Relaxed structures: Ag(001) on ZrO2-ended BaZrO3(001) (cubic perovskite structure)

The metal film is strained to fit the substrate, and the learned potential PET-MAD placed it. DFT then relaxed the substrate's upper half and the film's two nearest planes, with the rest of the film rigid.

The interface (36 Ag, 8 Ba, 24 O and 8 Zr atoms), relaxed in r2SCAN+rVV10:
76
Lattice="8.3866 0 0 0 8.3866 0 0 0 26.3099" pbc="T T F"
O 2.098 2.1 5.5
O 6.292 2.1 5.5
O 2.098 6.293 5.5
O 6.292 6.293 5.5
Ba 4.192 4.19 5.616
Ba 8.385 4.19 5.616
Ba 4.192 8.383 5.616
Ba 8.385 8.383 5.616
O 2.097 0 7.541
O 6.29 0 7.541
O 0 2.097 7.541
Zr 2.097 2.097 7.541
O 4.193 2.097 7.541
Zr 6.29 2.097 7.541
O 2.097 4.193 7.541
O 6.29 4.193 7.541
O 0 6.29 7.541
Zr 2.097 6.29 7.541
O 4.193 6.29 7.541
Zr 6.29 6.29 7.541
O 2.025 2.165 9.709
O 6.353 2.168 9.706
O 2.025 6.223 9.709
O 6.353 6.221 9.706
Ba 4.189 0.001 9.757
Ba 8.382 0.001 9.764
Ba 4.189 4.194 9.764
Ba 8.383 4.194 9.758
O 2.103 0.001 11.588
O 6.269 0.001 11.581
O 4.187 2.084 11.589
O 4.187 6.305 11.588
Zr 2.106 2.082 11.709
Zr 6.271 2.084 11.705
Zr 2.105 6.306 11.708
Zr 6.271 6.304 11.704
O 8.378 2.069 11.819
O 2.115 4.195 11.817
O 6.252 4.195 11.821
O 8.378 6.321 11.819
Ag 8.264 1.428 14.277
Ag 2.662 4.213 14.281
Ag 5.48 4.213 14.268
Ag 8.26 4.213 14.325
Ag 8.264 6.997 14.276
Ag 5.443 1.407 14.52
Ag 5.444 7.022 14.514
Ag 2.678 1.402 14.56
Ag 2.677 7.027 14.554
Ag 1.226 0.02 16.522
Ag 6.888 0.021 16.499
Ag 1.252 2.831 16.489
Ag 6.868 2.827 16.478
Ag 4.065 2.853 16.513
Ag 1.253 5.598 16.487
Ag 4.065 5.578 16.509
Ag 6.867 5.603 16.477
Ag 4.067 0.021 16.609
Ag 2.66 1.419 18.637
Ag 5.456 1.419 18.637
Ag 8.251 1.419 18.637
Ag 2.66 4.215 18.637
Ag 5.456 4.215 18.637
Ag 8.251 4.215 18.637
Ag 2.66 7.01 18.637
Ag 5.456 7.01 18.637
Ag 8.251 7.01 18.637
Ag 1.262 0.021 20.675
Ag 4.058 0.021 20.675
Ag 6.854 0.021 20.675
Ag 1.262 2.817 20.675
Ag 4.058 2.817 20.675
Ag 6.854 2.817 20.675
Ag 1.262 5.612 20.675
Ag 4.058 5.612 20.675
Ag 6.854 5.612 20.675

The substrate's slab alone (8 Ba, 24 O and 8 Zr atoms), relaxed in r2SCAN+rVV10:
40
Lattice="8.3866 0 0 0 8.3866 0 0 0 26.3099" pbc="T T F"
O 2.098 2.1 5.5
O 6.292 2.1 5.5
O 2.098 6.293 5.5
O 6.292 6.293 5.5
Ba 4.192 4.19 5.616
Ba 8.385 4.19 5.616
Ba 4.192 8.383 5.616
Ba 8.385 8.383 5.616
O 2.097 0 7.541
O 6.29 0 7.541
O 0 2.097 7.541
Zr 2.097 2.097 7.541
O 4.193 2.097 7.541
Zr 6.29 2.097 7.541
O 2.097 4.193 7.541
O 6.29 4.193 7.541
O 0 6.29 7.541
Zr 2.097 6.29 7.541
O 4.193 6.29 7.541
Zr 6.29 6.29 7.541
O 2.096 2.096 9.697
O 6.289 2.096 9.697
O 2.096 6.289 9.697
O 6.289 6.289 9.697
Ba 0 -0.001 9.779
Ba 4.193 -0.001 9.779
Ba 0 4.193 9.779
Ba 4.193 4.193 9.779
Zr 2.096 2.095 11.671
O 4.192 2.095 11.702
Zr 6.289 2.095 11.671
O 8.385 2.095 11.702
O 2.095 4.192 11.702
O 6.288 4.192 11.702
Zr 2.096 6.288 11.671
O 4.192 6.288 11.703
Zr 6.289 6.288 11.671
O 8.385 6.288 11.703
O 2.095 8.385 11.702
O 6.288 8.385 11.702

The strained film alone (36 Ag atoms), relaxed in r2SCAN+rVV10:
36
Lattice="8.3866 0 0 0 8.3866 0 0 0 26.3099" pbc="T T F"
Ag 2.647 1.418 13.723
Ag 5.442 1.418 13.723
Ag 8.238 1.418 13.723
Ag 2.647 4.214 13.723
Ag 5.442 4.214 13.723
Ag 8.238 4.214 13.723
Ag 2.647 7.009 13.723
Ag 5.442 7.009 13.723
Ag 8.238 7.009 13.723
Ag 1.25 0.021 15.82
Ag 4.045 0.021 15.82
Ag 6.84 0.021 15.82
Ag 1.25 2.816 15.82
Ag 4.045 2.816 15.82
Ag 6.84 2.816 15.82
Ag 1.25 5.612 15.82
Ag 4.045 5.612 15.82
Ag 6.84 5.612 15.82
Ag 2.649 1.421 17.937
Ag 5.444 1.421 17.937
Ag 8.24 1.421 17.937
Ag 2.649 4.216 17.937
Ag 5.444 4.216 17.937
Ag 8.24 4.216 17.937
Ag 2.649 7.012 17.937
Ag 5.444 7.012 17.937
Ag 8.24 7.012 17.937
Ag 1.251 0.023 19.974
Ag 4.047 0.023 19.974
Ag 6.842 0.023 19.974
Ag 1.251 2.818 19.974
Ag 4.047 2.818 19.974
Ag 6.842 2.818 19.974
Ag 1.251 5.614 19.974
Ag 4.047 5.614 19.974
Ag 6.842 5.614 19.974
